Relaxed structures from a DFT study of rutile TiO2 with 2 Sc for Ti and 1 O vacancy in 8 formula units; lowest arrangement found, (001) film at +2% biaxial strain

They can include metastable forms, forms that only their symmetry keeps from distorting, and reference structures, such as a clean host or a free molecule. Many lattices were held, and may come from another functional. Learned potentials proposed many of the starting structures, and made any amorphous part.

A crystal, started in the rutile structure (Sc2Ti6O15), relaxed in PBEsol while clamped as a (001) film:
{"group": "Imm2", "cell": {"a": 6.484, "b": 12.027, "c": 6.923}, "sites": [["O", "2a", 0, 0, 0.2983], ["O", "2a", 0, 0, 0.6749], ["O", "2b", 0, 0.5, 0.3172], ["O", "4d", 0, 0.2448, 0.2923], ["O", "4d", 0, 0.2479, 0.6626], ["O", "8e", 0.1962, 0.3859, 0.9886], ["O", "8e", 0.2061, 0.116, 0.9939], ["Sc", "4d", 0, 0.2504, 0.9687], ["Ti", "2a", 0, 0, 0.0303], ["Ti", "2b", 0, 0.5, 0.0525], ["Ti", "4d", 0, 0.118, 0.5025], ["Ti", "4d", 0, 0.3547, 0.4586]]}

A crystal, started in the rutile structure (Sc2Ti6O15), relaxed in r2SCAN+rVV10 while clamped as a (001) film:
{"group": "Imm2", "cell": {"a": 6.484, "b": 12.074, "c": 6.896}, "sites": [["O", "2a", 0, 0, 0.2973], ["O", "2a", 0, 0, 0.6765], ["O", "2b", 0, 0.5, 0.3157], ["O", "4d", 0, 0.2456, 0.2925], ["O", "4d", 0, 0.247, 0.6634], ["O", "8e", 0.1965, 0.3859, 0.9871], ["O", "8e", 0.2067, 0.116, 0.9948], ["Sc", "4d", 0, 0.2504, 0.9703], ["Ti", "2a", 0, 0, 0.0282], ["Ti", "2b", 0, 0.5, 0.0503], ["Ti", "4d", 0, 0.1179, 0.5023], ["Ti", "4d", 0, 0.3552, 0.4599]]}

A crystal, started in the rutile structure (Sc2Ti6O15), relaxed in LDA while clamped as a (001) film:
{"group": "Imm2", "cell": {"a": 6.438, "b": 11.944, "c": 6.822}, "sites": [["O", "2a", 0, 0, 0.2977], ["O", "2a", 0, 0, 0.679], ["O", "2b", 0, 0.5, 0.3188], ["O", "4d", 0, 0.2436, 0.2914], ["O", "4d", 0, 0.2479, 0.6639], ["O", "8e", 0.1966, 0.3859, 0.9888], ["O", "8e", 0.2065, 0.1162, 0.9929], ["Sc", "4d", 0, 0.2505, 0.9706], ["Ti", "2a", 0, 0, 0.0245], ["Ti", "2b", 0, 0.5, 0.052], ["Ti", "4d", 0, 0.1178, 0.5017], ["Ti", "4d", 0, 0.3546, 0.4591]]}
